Relaxed structures: Pt(111) on YPO4(100) (zircon structure)

The metal film is strained to fit the substrate, and the learned potential PET-MAD placed it. DFT then relaxed the substrate's upper half and the film's two nearest planes, with the rest of the film rigid.

The substrate's slab alone (48 O, 12 P and 12 Y atoms), relaxed in r2SCAN+rVV10:
72
Lattice="6.0188 0 0 0 13.7528 0 0 0 29.013" pbc="T T F"
O 4 0 5.5
O 3.521 3.437 5.5
O 4 6.876 5.5
O 3.521 10.314 5.5
P 2.992 0 6.622
O 1.987 1.187 6.608
O 5.536 2.251 6.607
P 4.531 3.439 6.621
O 5.535 4.627 6.606
O 1.987 5.688 6.609
P 2.992 6.876 6.622
O 1.987 8.064 6.608
O 5.536 9.127 6.607
P 4.531 10.315 6.621
O 5.535 11.503 6.606
O 1.987 12.565 6.609
Y 5.924 0 6.743
Y 1.598 3.439 6.745
Y 5.924 6.877 6.743
Y 1.598 10.315 6.745
O 3.885 0 7.91
O 3.639 3.438 7.911
O 3.885 6.877 7.91
O 3.639 10.314 7.911
O 0.538 0 8.936
O 0.965 3.439 8.935
O 0.538 6.876 8.936
O 0.965 10.316 8.935
P 1.505 0 10.14
Y 4.514 0 10.14
O 2.463 1.206 10.14
O 5.06 2.233 10.14
P 0 3.438 10.14
Y 3.009 3.438 10.14
O 5.06 4.644 10.14
O 2.463 5.671 10.14
P 1.505 6.876 10.14
Y 4.514 6.876 10.14
O 2.463 8.082 10.14
O 5.06 9.109 10.14
P 0 10.315 10.14
Y 3.009 10.315 10.14
O 5.06 11.52 10.14
O 2.463 12.547 10.14
O 0.538 0 11.346
O 0.966 3.439 11.346
O 0.538 6.876 11.346
O 0.966 10.315 11.346
O 3.639 3.437 12.37
O 3.887 6.874 12.37
O 3.639 10.313 12.37
O 3.887 13.751 12.37
Y 5.925 -0.001 13.538
Y 1.599 3.437 13.538
Y 5.925 6.875 13.538
Y 1.599 10.314 13.538
P 2.993 -0.001 13.658
O 1.988 1.186 13.668
O 5.538 2.25 13.673
P 4.532 3.437 13.659
O 5.535 4.626 13.673
O 1.988 5.688 13.672
P 2.993 6.875 13.658
O 1.988 8.063 13.668
O 5.538 9.127 13.673
P 4.532 10.313 13.659
O 5.535 11.502 13.673
O 1.988 12.564 13.672
O 4.002 0 14.781
O 3.522 3.434 14.78
O 4.002 6.877 14.781
O 3.522 10.31 14.78

The strained film alone (48 Pt atoms), relaxed in r2SCAN+rVV10:
48
Lattice="6.0188 0 0 0 13.7528 0 0 0 29.013" pbc="T T F"
Pt 0.168 0.411 17.129
Pt 3.177 0.411 17.129
Pt 1.673 2.703 17.129
Pt 4.682 2.703 17.129
Pt 0.168 4.995 17.129
Pt 3.177 4.995 17.129
Pt 1.673 7.287 17.129
Pt 4.682 7.287 17.129
Pt 0.168 9.58 17.129
Pt 3.177 9.58 17.129
Pt 1.673 11.872 17.129
Pt 4.682 11.872 17.129
Pt 1.674 1.055 19.331
Pt 4.683 1.055 19.331
Pt 0.169 3.347 19.331
Pt 3.178 3.347 19.331
Pt 1.674 5.639 19.331
Pt 4.683 5.639 19.331
Pt 0.169 7.931 19.331
Pt 3.178 7.931 19.331
Pt 1.674 10.223 19.331
Pt 4.683 10.223 19.331
Pt 0.169 12.515 19.331
Pt 3.178 12.515 19.331
Pt 0.171 1.709 21.502
Pt 3.18 1.709 21.502
Pt 1.675 4.001 21.502
Pt 4.685 4.001 21.502
Pt 0.171 6.294 21.502
Pt 3.18 6.294 21.502
Pt 1.675 8.586 21.502
Pt 4.685 8.586 21.502
Pt 0.171 10.878 21.502
Pt 3.18 10.878 21.502
Pt 1.675 13.17 21.502
Pt 4.685 13.17 21.502
Pt 0.17 0.181 23.769
Pt 3.18 0.181 23.769
Pt 1.675 2.473 23.769
Pt 4.685 2.473 23.769
Pt 0.17 4.765 23.769
Pt 3.18 4.765 23.769
Pt 1.675 7.058 23.769
Pt 4.685 7.058 23.769
Pt 0.17 9.35 23.769
Pt 3.18 9.35 23.769
Pt 1.675 11.642 23.769
Pt 4.685 11.642 23.769
